Relaxed structures from a DFT study of these cases:
- tricarbonyl(trimethylenemethane)ruthenium adsorbed on a full inhibitor layer of butylphosphonic acid (bound by BuPO3H2 + OH* → PC4H10O3* + H2O; 3.3 per nm²) on amorphous HfO2 with 6.7 OH per nm²
- the reaction [C4H11O3P]* + Ru(tmm)(CO)3 → [C4H11O3P]Ru(tmm)(CO)2* + CO (Ru(tmm)(CO)3 = tricarbonyl(trimethylenemethane)ruthenium) at a full inhibitor layer of butylphosphonic acid (bound by BuPO3H2 + OH* → PC4H10O3* + H2O; 3.3 per nm²) on amorphous HfO2 with 6.7 OH per nm²
- the reaction O-H* + Ru(tmm)(CO)3 → O-Ru(CO)3(tmm·H)* (Ru(tmm)(CO)3 = tricarbonyl(trimethylenemethane)ruthenium) at a full inhibitor layer of butylphosphonic acid (bound by BuPO3H2 + OH* → PC4H10O3* + H2O; 3.3 per nm²) on amorphous HfO2 with 6.7 OH per nm²
- the reaction Ru(tmm)(CO)3 → Ru(tmm)(CO)2* + CO (Ru(tmm)(CO)3 = tricarbonyl(trimethylenemethane)ruthenium) at a full inhibitor layer of butylphosphonic acid (bound by BuPO3H2 + OH* → PC4H10O3* + H2O; 3.3 per nm²) on amorphous HfO2 with 6.7 OH per nm²
- tricarbonyl(trimethylenemethane)ruthenium adsorbed on a full inhibitor layer of butylphosphonic acid (bound by BuPO3H2 + OH* → PC4H10O3* + H2O; 3.3 per nm²), less one molecule per cell, on amorphous HfO2 with 6.7 OH per nm²
- the reaction O-H* + Ru(tmm)(CO)3 → O-Ru(CO)3(tmm·H)* (Ru(tmm)(CO)3 = tricarbonyl(trimethylenemethane)ruthenium) at a full inhibitor layer of butylphosphonic acid (bound by BuPO3H2 + OH* → PC4H10O3* + H2O; 3.3 per nm²), less one molecule per cell, on amorphous HfO2 with 6.7 OH per nm²
- the reaction [C4H10O3P]* + Ru(tmm)(CO)3 → [C4H10O3P]Ru(tmm)(CO)2* + CO (Ru(tmm)(CO)3 = tricarbonyl(trimethylenemethane)ruthenium) at a full inhibitor layer of butylphosphonic acid (bound by BuPO3H2 + OH* → PC4H10O3* + H2O; 3.3 per nm²), less one molecule per cell, on amorphous HfO2 with 6.7 OH per nm²
- the reaction Ru(tmm)(CO)3 → Ru(tmm)(CO)2* + CO (Ru(tmm)(CO)3 = tricarbonyl(trimethylenemethane)ruthenium) at a full inhibitor layer of butylphosphonic acid (bound by BuPO3H2 + OH* → PC4H10O3* + H2O; 3.3 per nm²), less one molecule per cell, on amorphous HfO2 with 6.7 OH per nm²

They can include metastable forms and reference structures, such as a clean host or a free molecule. Learned potentials proposed many of the starting structures, and made any amorphous part.

A slab (C12H41Hf28O69P3), relaxed in r2SCAN+rVV10 with the first 49 atoms held:
153
Lattice="11.0452 0 0 -0.3012 10.8186 0 0 0 32.5" pbc="T T F"
H 3.936 6.808 6
O 4.147 7.473 6.655
H 0.503 1.544 7.021
H 2.618 3.776 7.005
O 1.034 0.885 7.479
O 1.971 3.436 7.627
H 6.892 8.544 7.691
O 1.544 9.102 7.869
O 9.528 8.735 8.066
Hf 3.057 7.979 8.209
H 4.377 10.627 8.22
O 2.018 6.307 8.3
O 4.565 9.685 8.312
O 6.901 8.257 8.61
Hf -0.088 9.996 8.559
O 10.165 4.413 8.75
Hf 2.333 1.742 8.914
O 4.261 1.958 8.916
Hf 1.026 4.792 8.981
H 6.879 6.044 8.958
O 9.872 0.572 9.287
O 6.962 5.309 9.578
O 7.571 2.533 9.751
Hf 8.725 8.243 9.782
O 1.72 0.124 9.932
Hf 5.617 9.168 10.042
O 1.548 3.061 10.13
Hf 8.717 4.309 10.109
O 3.958 7.954 10.117
Hf 5.618 2.347 10.356
O 9.403 6.454 10.389
O 10.53 9.066 10.431
O 5.564 0.263 10.567
Hf 8.797 1.012 10.78
O 7.66 9.826 10.836
O 0.983 5.385 10.872
O 5.046 4.194 10.951
O 6.887 7.56 10.973
O 9.74 2.813 11.216
Hf 6.206 5.764 11.69
O 1.466 8.172 11.661
Hf 0.733 10.249 11.7
Hf -0.152 6.857 11.828
Hf 0.517 3.438 11.92
O 7.726 4.499 11.956
O 4.279 2.079 12.061
O 6.846 1.814 12.203
Hf 3.387 7.977 12.179
O 5.192 9.052 12.168
O 9.94 0.157 12.266
O 0.98 1.45 12.306
O 4.207 6.097 12.369
O 2.817 10.147 12.574
Hf 5.156 0.305 12.671
O 10.358 5.027 12.655
Hf 7.393 8.699 12.736
Hf 4.021 4.011 12.762
O 9.4 8.087 12.769
O 2.137 3.759 13.172
O 6.765 6.864 13.397
O 6.691 10.455 13.501
Hf 7.448 3.087 13.647
O 0.439 9.875 13.69
O 0.38 6.88 13.934
Hf 10.82 1.051 13.957
O 5.626 4.076 13.965
O 8.875 1.746 14.232
O 0.001 3.112 14.201
O 3.1 8.039 14.233
O 8.218 4.837 14.507
O 4.409 0.256 14.566
Hf 10.225 5.078 14.695
Hf 10.171 8.546 14.729
Hf 2.253 10.083 14.713
O 7.94 8.741 14.837
O 1.637 1.11 15.013
O 3.268 5.085 15.024
H 4.763 6.985 14.964
Hf 7.935 0.144 15.142
O 6.575 1.805 15.142
Hf 1.871 3.314 15.245
Hf 7.437 6.621 15.303
Hf 1.941 6.814 15.395
O 9.663 10.52 15.409
O 5.334 6.573 15.629
O 3.779 2.72 15.725
O 9.474 6.82 15.662
O 0.905 5.088 15.78
O 0.962 8.621 15.79
Hf 4.958 4.478 16.054
Hf 4.997 1.17 16.319
O 9.631 3.912 16.525
O 6.903 5.115 16.688
O 3.236 10.162 16.692
O 6.328 10.59 16.725
H 10.133 0.826 16.764
H 7.557 4.413 16.82
O 0.828 2.792 17.063
H 6.337 9.691 17.088
O 9.707 1.503 17.344
O 5.754 2.871 17.346
O 2.646 7.006 17.299
O 7.028 7.792 17.325
P 10.395 2.947 17.403
O 4.117 5.03 17.84
H 6.173 7.493 17.765
H 1.332 0.836 17.926
H 7.72 7.67 17.984
H 0.815 9.904 18.013
H 5.37 2.957 18.226
P 3.035 10.515 18.197
O 4.182 0.968 18.322
P 3.613 6.399 18.325
C 1.299 10.761 18.497
O 4.765 7.36 18.622
H 8.272 4.422 18.85
H 4.124 8.609 18.894
H 8.106 2.703 19.117
C 10.15 3.406 19.115
O 3.507 9.418 19.168
H 10.706 4.333 19.287
C 8.666 3.588 19.438
H 1.802 5.489 19.509
H 10.6 2.631 19.742
C 2.663 6.094 19.814
C 1.18 0.07 19.96
H 0.094 0.223 19.981
H 1.789 2.132 20.142
H 2.279 7.06 20.158
H 3.871 4.456 20.511
H 1.068 9.944 20.479
H 6.52 4.894 20.568
C 1.863 1.203 20.72
H 2.934 0.992 20.804
H 6.334 3.169 20.878
C 8.389 3.852 20.912
C 3.458 5.39 20.909
C 6.902 4.06 21.163
H 8.953 4.733 21.239
H 4.313 6.011 21.195
H 8.758 3.012 21.51
H 1.766 4.455 21.845
H 0.204 1.668 22.04
C 1.259 1.387 22.106
C 2.617 5.08 22.141
H 6.687 4.268 22.212
H 2.191 6.009 22.535
H 1.314 0.458 22.679
H 1.776 2.159 22.676
H 3.858 3.45 22.846
C 3.425 4.379 23.224
H 4.25 5.01 23.563
H 2.811 4.134 24.093

A slab (C19H47Hf28O72P3Ru), relaxed in r2SCAN+rVV10 with the first 49 atoms held:
170
Lattice="11.0452 0 0 -0.3012 10.8186 0 0 0 30" pbc="T T F"
H 3.936 6.808 6
O 4.147 7.473 6.655
H 0.503 1.544 7.021
H 2.618 3.776 7.005
O 1.034 0.885 7.479
O 1.971 3.436 7.627
H 6.892 8.544 7.691
O 1.544 9.102 7.87
O 9.528 8.735 8.066
Hf 3.057 7.979 8.209
H 4.377 10.627 8.22
O 2.018 6.307 8.3
O 4.565 9.685 8.312
O 6.901 8.257 8.61
Hf -0.088 9.996 8.559
O 10.165 4.413 8.75
Hf 2.333 1.742 8.914
O 4.261 1.958 8.916
Hf 1.026 4.792 8.981
H 6.879 6.044 8.958
O 9.872 0.572 9.287
O 6.962 5.309 9.578
O 7.571 2.533 9.751
Hf 8.725 8.243 9.782
O 1.72 0.124 9.932
Hf 5.617 9.168 10.042
O 1.548 3.061 10.13
Hf 8.717 4.309 10.109
O 3.958 7.954 10.117
Hf 5.618 2.347 10.356
O 9.403 6.454 10.389
O 10.53 9.066 10.431
O 5.564 0.263 10.567
Hf 8.797 1.012 10.78
O 7.66 9.826 10.836
O 0.983 5.385 10.872
O 5.046 4.194 10.951
O 6.887 7.56 10.973
O 9.74 2.813 11.216
Hf 6.206 5.764 11.69
O 1.466 8.172 11.661
Hf 0.733 10.249 11.7
Hf -0.152 6.857 11.828
Hf 0.517 3.438 11.92
O 7.726 4.499 11.956
O 4.279 2.079 12.061
O 6.846 1.814 12.203
Hf 3.387 7.977 12.179
O 5.192 9.052 12.168
O 9.961 0.154 12.232
O 0.991 1.458 12.298
O 4.202 6.093 12.365
O 2.825 10.147 12.566
Hf 5.163 0.302 12.67
O 10.354 5.033 12.655
Hf 7.408 8.703 12.739
Hf 4.025 4.008 12.77
O 9.399 8.09 12.818
O 2.138 3.775 13.205
O 6.767 6.858 13.363
O 6.706 10.446 13.519
Hf 7.436 3.078 13.646
O 0.444 9.871 13.686
Hf 10.802 1.046 13.93
O 0.407 6.864 13.948
O 5.624 4.116 13.985
O 8.858 1.74 14.2
O -0.018 3.102 14.188
O 3.125 8.053 14.243
O 8.208 4.81 14.52
O 4.398 0.303 14.551
Hf 10.237 5.059 14.696
Hf 2.257 10.084 14.701
Hf 10.2 8.548 14.808
O 7.887 8.691 14.915
O 1.618 1.123 15.009
H 4.811 7.141 15.043
O 6.567 1.807 15.118
O 3.292 5.18 15.053
Hf 7.922 0.156 15.172
Hf 7.473 6.604 15.217
Hf 1.838 3.27 15.259
O 9.636 10.509 15.298
Hf 1.949 6.802 15.391
O 9.484 6.775 15.622
O 3.772 2.801 15.711
O 5.4 6.683 15.665
O 0.909 5.047 15.782
O 1.018 8.646 15.772
Hf 4.948 4.598 16.074
Hf 4.969 1.243 16.29
O 9.593 3.935 16.552
H 10.147 0.77 16.748
O 3.209 10.244 16.672
O 6.271 10.642 16.73
O 6.938 5.319 16.812
H 7.596 4.623 16.976
O 9.576 1.465 17.139
O 0.74 2.718 17.08
O 5.772 2.963 17.281
H 6.231 9.874 17.316
P 10.3 2.891 17.383
O 2.467 6.92 17.376
O 9.86 8.891 17.441
O 4.144 5.106 17.865
H 0.847 10.411 17.914
H 5.481 3.049 18.197
H 6.652 6.553 18.172
P 3.166 10.503 18.207
O 4.17 1.042 18.305
C 9.121 8.636 18.302
P 3.174 6.136 18.491
O 6.425 7.403 18.595
H 7.893 2.58 18.661
H 1.517 4.495 18.693
C 1.473 10.481 18.808
H 8.095 4.277 19.032
H 5.548 7.256 19.026
O 4.032 9.482 18.964
C 9.933 3.155 19.115
H 3.849 8.452 19.117
H 8.019 0.375 19.152
H 1.58 0.635 19.273
C 8.418 3.272 19.326
C 2 5.158 19.418
O 3.911 7.088 19.424
H 1.598 8.401 19.362
H 10.453 4.042 19.479
H 6.046 10.48 19.478
H 10.331 2.293 19.661
C 7.108 10.477 19.689
H 1.232 5.818 19.835
Ru 8.012 8.41 19.764
H 0.104 9.167 19.814
C 1.183 9.326 19.772
H 3.548 3.809 20.073
H 6.076 2.056 20.275
H 5.986 3.821 20.42
C 8.909 6.904 20.45
H 1.4 2.65 20.461
C 2.703 4.349 20.512
H 9.601 10.574 20.562
C 6.446 2.92 20.835
C 7.965 3.008 20.758
O 9.577 6.086 20.918
C 7.541 10.031 20.97
H 8.404 2.069 21.112
C 8.967 9.855 21.072
C 1.797 3.343 21.21
C 1.702 9.556 21.186
H 2.752 9.863 21.158
H 3.122 5.036 21.253
H 8.339 3.799 21.414
H 5.71 8.953 21.38
H 0.934 3.859 21.644
C 6.777 8.995 21.575
H 1.149 10.391 21.632
H 2.184 7.503 21.655
H 3.373 2 21.846
C 5.732 6.056 21.797
H 6.095 2.82 21.865
C 1.558 8.309 22.048
H 9.382 9.441 21.983
H 0.525 7.953 22.058
C 2.544 2.563 22.283
H 7.118 8.571 22.512
O 5.143 6.364 22.708
H 1.891 1.855 22.796
H 2.961 3.237 23.036
H 1.862 8.494 23.079

A slab (C18H47Hf28O71P3Ru), relaxed in r2SCAN+rVV10 with the first 49 atoms held:
168
Lattice="11.0452 0 0 -0.3012 10.8186 0 0 0 30" pbc="T T F"
H 3.936 6.808 6
O 4.147 7.473 6.655
H 0.503 1.544 7.021
H 2.618 3.776 7.005
O 1.034 0.885 7.479
O 1.971 3.436 7.627
H 6.892 8.544 7.691
O 1.544 9.102 7.87
O 9.528 8.735 8.066
Hf 3.057 7.979 8.209
H 4.377 10.627 8.22
O 2.018 6.307 8.3
O 4.565 9.685 8.312
O 6.901 8.257 8.61
Hf -0.088 9.996 8.559
O 10.165 4.413 8.75
Hf 2.333 1.742 8.914
O 4.261 1.958 8.916
Hf 1.026 4.792 8.981
H 6.879 6.044 8.958
O 9.872 0.572 9.287
O 6.962 5.309 9.578
O 7.571 2.533 9.751
Hf 8.725 8.243 9.782
O 1.72 0.124 9.932
Hf 5.617 9.168 10.042
O 1.548 3.061 10.13
Hf 8.717 4.309 10.109
O 3.958 7.954 10.117
Hf 5.618 2.347 10.356
O 9.403 6.454 10.389
O 10.53 9.066 10.431
O 5.564 0.263 10.567
Hf 8.797 1.012 10.78
O 7.66 9.826 10.836
O 0.983 5.385 10.872
O 5.046 4.194 10.951
O 6.887 7.56 10.973
O 9.74 2.813 11.216
Hf 6.206 5.764 11.69
O 1.466 8.172 11.661
Hf 0.733 10.249 11.7
Hf -0.152 6.857 11.828
Hf 0.517 3.438 11.92
O 7.726 4.499 11.956
O 4.279 2.079 12.061
O 6.846 1.814 12.203
Hf 3.387 7.977 12.179
O 5.192 9.052 12.168
O 9.963 0.153 12.229
O 0.991 1.458 12.297
O 4.202 6.094 12.363
O 2.826 10.148 12.565
Hf 5.163 0.302 12.672
O 10.355 5.032 12.655
Hf 7.407 8.704 12.74
Hf 4.023 4.008 12.77
O 9.399 8.09 12.819
O 2.137 3.775 13.204
O 6.768 6.858 13.363
O 6.704 10.446 13.523
Hf 7.439 3.079 13.645
O 0.446 9.869 13.685
Hf 10.802 1.045 13.929
O 0.406 6.863 13.948
O 5.626 4.117 13.981
O 8.858 1.738 14.194
O -0.02 3.101 14.189
O 3.124 8.054 14.243
O 8.211 4.811 14.519
O 4.402 0.298 14.555
Hf 10.238 5.06 14.697
Hf 2.258 10.082 14.703
Hf 10.199 8.546 14.809
O 7.885 8.69 14.917
O 1.618 1.122 15.005
O 3.293 5.18 15.048
H 4.814 7.14 15.04
O 6.568 1.81 15.119
Hf 7.924 0.158 15.176
Hf 7.474 6.606 15.219
Hf 1.837 3.266 15.258
O 9.635 10.506 15.29
Hf 1.949 6.801 15.391
O 9.485 6.776 15.627
O 3.773 2.798 15.705
O 5.402 6.68 15.662
O 0.91 5.044 15.782
O 1.017 8.643 15.773
Hf 4.949 4.594 16.066
Hf 4.973 1.242 16.294
O 9.594 3.941 16.561
O 3.202 10.249 16.675
O 6.284 10.656 16.75
H 10.145 0.762 16.77
O 6.939 5.311 16.806
H 7.599 4.617 16.97
O 9.562 1.469 17.115
O 0.737 2.709 17.074
O 5.77 2.965 17.28
P 10.299 2.886 17.38
O 2.458 6.914 17.379
O 9.846 8.932 17.443
H 6.255 9.9 17.352
O 4.143 5.104 17.855
H 0.836 10.45 17.907
H 6.649 6.541 18.12
H 5.468 3.059 18.192
P 3.155 10.514 18.208
O 4.17 1.048 18.304
C 9.117 8.663 18.309
P 3.182 6.137 18.488
O 6.432 7.4 18.532
H 7.885 2.59 18.718
H 1.521 4.505 18.732
C 1.459 10.519 18.803
H 8.145 4.295 19.021
H 5.548 7.27 18.956
O 4.002 9.488 18.974
C 9.948 3.128 19.118
H 3.839 8.448 19.115
H 1.578 0.68 19.258
C 8.441 3.293 19.348
H 7.94 0.349 19.377
C 2.028 5.166 19.443
O 3.934 7.097 19.4
H 1.548 8.441 19.373
H 10.495 3.994 19.494
H 10.326 2.245 19.646
H 5.978 10.389 19.589
Ru 8.006 8.348 19.755
H 0.068 9.238 19.819
C 1.15 9.377 19.775
C 7.033 10.392 19.833
H 1.274 5.829 19.881
H 3.556 3.771 20.049
H 5.985 2.462 20.377
C 8.965 6.852 20.36
C 2.753 4.35 20.519
H 1.389 2.699 20.551
H 6.165 4.217 20.575
C 8.014 3.101 20.798
O 9.686 6.063 20.802
H 9.498 10.492 20.773
C 6.504 3.243 20.944
H 8.325 2.108 21.14
C 7.449 9.845 21.081
H 3.236 5.032 21.227
C 1.672 9.609 21.188
C 8.88 9.708 21.199
H 2.721 9.919 21.158
C 1.839 3.392 21.27
H 5.658 8.648 21.336
H 8.528 3.83 21.43
C 6.715 8.726 21.57
H 1.118 10.443 21.636
H 1.011 3.947 21.724
H 2.17 7.561 21.662
H 3.396 2.014 21.88
H 6.186 3.155 21.984
H 0.504 7.995 22.052
C 1.534 8.361 22.05
H 9.288 9.231 22.083
C 2.594 2.604 22.332
H 7.051 8.23 22.472
H 1.936 1.918 22.87
H 3.049 3.274 23.066
H 1.826 8.551 23.084

A slab (C12H41Hf28O69P3), relaxed in r2SCAN+rVV10 with the first 49 atoms held:
153
Lattice="11.0452 0 0 -0.3012 10.8186 0 0 0 32.5" pbc="T T F"
H 3.936 6.808 6
O 4.147 7.473 6.655
H 0.503 1.544 7.021
H 2.618 3.776 7.005
O 1.034 0.885 7.479
O 1.971 3.436 7.627
H 6.892 8.544 7.691
O 1.544 9.102 7.869
O 9.528 8.735 8.066
Hf 3.057 7.979 8.209
H 4.377 10.627 8.22
O 2.018 6.307 8.3
O 4.565 9.685 8.312
O 6.901 8.257 8.61
Hf -0.088 9.996 8.559
O 10.165 4.413 8.75
Hf 2.333 1.742 8.914
O 4.261 1.958 8.916
Hf 1.026 4.792 8.981
H 6.879 6.044 8.958
O 9.872 0.572 9.287
O 6.962 5.309 9.578
O 7.571 2.533 9.751
Hf 8.725 8.243 9.782
O 1.72 0.124 9.932
Hf 5.617 9.168 10.042
O 1.548 3.061 10.13
Hf 8.717 4.309 10.109
O 3.958 7.954 10.117
Hf 5.618 2.347 10.356
O 9.403 6.454 10.389
O 10.53 9.066 10.431
O 5.564 0.263 10.567
Hf 8.797 1.012 10.78
O 7.66 9.826 10.836
O 0.983 5.385 10.872
O 5.046 4.194 10.951
O 6.887 7.56 10.973
O 9.74 2.813 11.216
Hf 6.206 5.764 11.69
O 1.466 8.172 11.661
Hf 0.733 10.249 11.7
Hf -0.152 6.857 11.828
Hf 0.517 3.438 11.92
O 7.726 4.499 11.956
O 4.279 2.079 12.061
O 6.846 1.814 12.203
Hf 3.387 7.977 12.179
O 5.192 9.052 12.168
O 9.942 0.156 12.266
O 0.982 1.45 12.305
O 4.207 6.098 12.367
O 2.816 10.146 12.572
Hf 5.157 0.304 12.67
O 10.358 5.028 12.652
Hf 7.396 8.699 12.735
Hf 4.02 4.009 12.759
O 9.401 8.087 12.773
O 2.136 3.767 13.172
O 6.763 6.868 13.395
O 6.694 10.455 13.496
Hf 7.452 3.09 13.643
O 0.439 9.875 13.692
O 0.379 6.88 13.939
Hf 10.822 1.052 13.958
O 5.629 4.086 13.956
O 8.878 1.749 14.23
O 0.003 3.113 14.194
O 3.096 8.039 14.238
O 8.215 4.845 14.503
O 4.407 0.249 14.562
Hf 10.222 5.08 14.692
Hf 10.173 8.548 14.736
Hf 2.251 10.079 14.718
O 7.938 8.743 14.842
O 1.636 1.112 15.017
O 3.262 5.098 15.03
H 4.759 7.003 14.968
Hf 7.936 0.147 15.137
O 6.575 1.807 15.124
Hf 1.867 3.314 15.246
Hf 7.436 6.628 15.301
Hf 1.936 6.811 15.406
O 9.662 10.525 15.413
O 5.331 6.588 15.631
O 3.783 2.729 15.698
O 9.472 6.822 15.667
O 0.898 5.085 15.782
O 0.961 8.623 15.798
Hf 4.959 4.488 16.04
Hf 4.997 1.179 16.302
O 9.624 3.9 16.497
O 6.901 5.127 16.683
O 3.233 10.159 16.695
O 6.328 10.601 16.718
H 10.119 0.836 16.79
H 7.55 4.42 16.81
O 0.821 2.792 17.066
H 6.327 9.706 17.09
O 5.763 2.881 17.319
O 2.599 6.962 17.337
O 6.999 7.798 17.345
O 9.702 1.511 17.377
P 10.387 2.958 17.4
O 4.125 5.009 17.834
H 6.152 7.481 17.771
H 1.315 0.731 17.878
H 7.684 7.685 18.012
H 5.379 2.969 18.199
P 3.074 10.523 18.203
O 4.195 0.997 18.292
H 0.86 9.832 18.256
P 3.57 6.343 18.353
C 1.347 10.764 18.563
H 8.339 4.62 18.735
O 4.696 7.327 18.683
H 4.136 8.557 18.901
H 8.034 2.927 19.047
C 10.125 3.48 19.094
O 3.615 9.461 19.165
H 10.739 4.372 19.252
C 8.647 3.779 19.362
H 2.016 5.046 19.513
H 1.082 7.392 19.596
H 1.772 2.397 19.736
H 10.5 2.699 19.76
C 2.623 5.908 19.815
C 1.318 0.312 20.013
H 0.227 0.394 20.094
H 6.532 5.232 20.354
C 1.736 7.009 20.388
H 3.045 1.5 20.517
C 1.958 1.617 20.483
H 3.335 5.542 20.562
H 2.35 7.854 20.712
H 1.313 10.314 20.678
H 6.247 3.54 20.756
C 8.336 4.115 20.814
C 6.854 4.415 21.006
H 8.935 4.98 21.125
H 0.305 5.641 21.229
H 10.333 7.953 21.318
H 8.638 3.283 21.46
C 0.889 6.51 21.554
C 1.447 2.054 21.848
H 0.362 2.194 21.844
H 6.628 4.694 22.036
C -0.044 7.582 22.1
H 1.901 2.996 22.163
H 1.547 6.147 22.351
H 0.52 8.437 22.48
H 1.674 1.304 22.61
H 10.384 7.201 22.915

A slab (C19H47Hf28O72P3Ru), relaxed in r2SCAN+rVV10 with the first 49 atoms held:
170
Lattice="11.0452 0 0 -0.3012 10.8186 0 0 0 30" pbc="T T F"
H 3.936 6.808 6
O 4.147 7.473 6.655
H 0.503 1.544 7.021
H 2.618 3.776 7.005
O 1.034 0.885 7.479
O 1.971 3.436 7.627
H 6.892 8.544 7.691
O 1.544 9.102 7.87
O 9.528 8.735 8.066
Hf 3.057 7.979 8.209
H 4.377 10.627 8.22
O 2.018 6.307 8.3
O 4.565 9.685 8.312
O 6.901 8.257 8.61
Hf -0.088 9.996 8.559
O 10.165 4.413 8.75
Hf 2.333 1.742 8.914
O 4.261 1.958 8.916
Hf 1.026 4.792 8.981
H 6.879 6.044 8.958
O 9.872 0.572 9.287
O 6.962 5.309 9.578
O 7.571 2.533 9.751
Hf 8.725 8.243 9.782
O 1.72 0.124 9.932
Hf 5.617 9.168 10.042
O 1.548 3.061 10.13
Hf 8.717 4.309 10.109
O 3.958 7.954 10.117
Hf 5.618 2.347 10.356
O 9.403 6.454 10.389
O 10.53 9.066 10.431
O 5.564 0.263 10.567
Hf 8.797 1.012 10.78
O 7.66 9.826 10.836
O 0.983 5.385 10.872
O 5.046 4.194 10.951
O 6.887 7.56 10.973
O 9.74 2.813 11.216
Hf 6.206 5.764 11.69
O 1.466 8.172 11.661
Hf 0.733 10.249 11.7
Hf -0.152 6.857 11.828
Hf 0.517 3.438 11.92
O 7.726 4.499 11.956
O 4.279 2.079 12.061
O 6.846 1.814 12.203
Hf 3.387 7.977 12.179
O 5.192 9.052 12.168
O 9.925 0.158 12.273
O 0.97 1.45 12.309
O 4.196 6.1 12.357
O 10.353 5.026 12.644
O 2.81 10.155 12.574
Hf 5.148 0.305 12.686
Hf 7.389 8.715 12.734
Hf 4.034 4.012 12.771
O 9.393 8.092 12.78
O 2.144 3.782 13.185
O 6.758 6.867 13.367
O 6.674 10.441 13.528
Hf 7.458 3.072 13.636
O 0.428 9.882 13.696
O 0.399 6.873 13.922
Hf 10.795 1.047 13.962
O 5.656 4.168 13.951
O 0.005 3.105 14.187
O 3.097 8.064 14.245
O 8.873 1.747 14.279
O 8.234 4.817 14.502
O 4.393 0.232 14.587
Hf 10.25 5.058 14.678
Hf 10.17 8.553 14.736
Hf 2.239 10.085 14.734
O 7.917 8.701 14.882
O 1.621 1.122 15.029
O 6.53 1.845 15.033
O 3.296 5.173 15.038
H 4.818 7.156 15.082
Hf 7.883 0.132 15.204
Hf 1.891 3.294 15.245
Hf 7.47 6.585 15.213
Hf 1.937 6.811 15.382
O 9.641 10.512 15.434
O 9.489 6.793 15.609
O 3.819 2.785 15.653
O 5.402 6.69 15.699
O 0.919 5.068 15.762
O 0.94 8.619 15.795
Hf 4.97 4.552 16.04
Hf 5.076 1.172 16.294
O 9.64 3.912 16.525
H 10.1 0.836 16.717
O 6.931 5.249 16.738
O 3.137 10.159 16.744
O 6.327 10.695 16.741
H 7.569 4.536 16.891
O 0.841 2.812 17.09
O 5.797 2.942 17.282
O 9.737 1.496 17.367
P 10.402 2.953 17.408
O 2.498 6.955 17.353
H 9.125 8.81 17.494
H 6.497 9.512 17.691
O 4.09 5.042 17.839
H 1.267 0.847 17.997
H 8.87 7.125 18.009
H 10.48 7.839 18.075
O 4.168 1.087 18.244
H 5.418 3.013 18.166
C 9.411 8.045 18.216
P 3.04 10.622 18.212
H 5.891 8.117 18.301
O 6.687 8.707 18.311
P 3.453 6.331 18.376
H 0.818 9.994 18.557
C 1.661 0.115 18.706
H 8.378 4.654 18.837
O 4.496 7.359 18.805
H 7.995 2.955 18.926
H 3.951 8.632 18.958
C 10.108 3.413 19.119
H 9.429 10.582 19.076
O 3.616 9.603 19.22
H 10.732 4.284 19.343
C 8.63 3.731 19.368
H 1.749 5.125 19.485
H 2.014 2.655 19.642
C 9.214 8.512 19.614
H 10.454 2.594 19.756
C 2.485 5.866 19.815
H 1.149 7.563 19.804
C 9.26 9.895 19.898
C 1.527 0.621 20.149
C 6.617 0.103 20.152
O 6.225 1.169 20.181
H 8.555 6.581 20.244
Ru 7.156 9.199 20.344
H 0.461 0.753 20.354
H 3.313 1.804 20.43
C 2.23 1.945 20.447
H 6.678 5.323 20.484
H 3.167 5.354 20.503
C 1.821 7.054 20.506
H 6.129 3.664 20.644
C 8.754 7.591 20.58
C 8.277 3.895 20.841
H 2.585 7.788 20.772
H 1.576 10.669 20.845
H 9.604 10.243 20.865
C 6.846 4.39 21.029
C 5.683 8.175 21.07
H 8.981 4.594 21.311
H 8.416 2.939 21.361
H 0.166 6.081 21.489
H 9.031 7.681 21.624
O 4.934 7.615 21.72
C 1.802 2.514 21.792
H 0.731 2.743 21.807
C 1.049 6.67 21.763
H 0.099 8.611 21.95
H 2.338 3.435 22.027
H 6.613 4.566 22.082
C 7.58 9.649 22.092
H 1.67 6.015 22.384
H 1.996 1.803 22.6
C 0.644 7.896 22.572
H 1.528 8.412 22.954
O 7.842 9.935 23.169
H 0.013 7.636 23.425
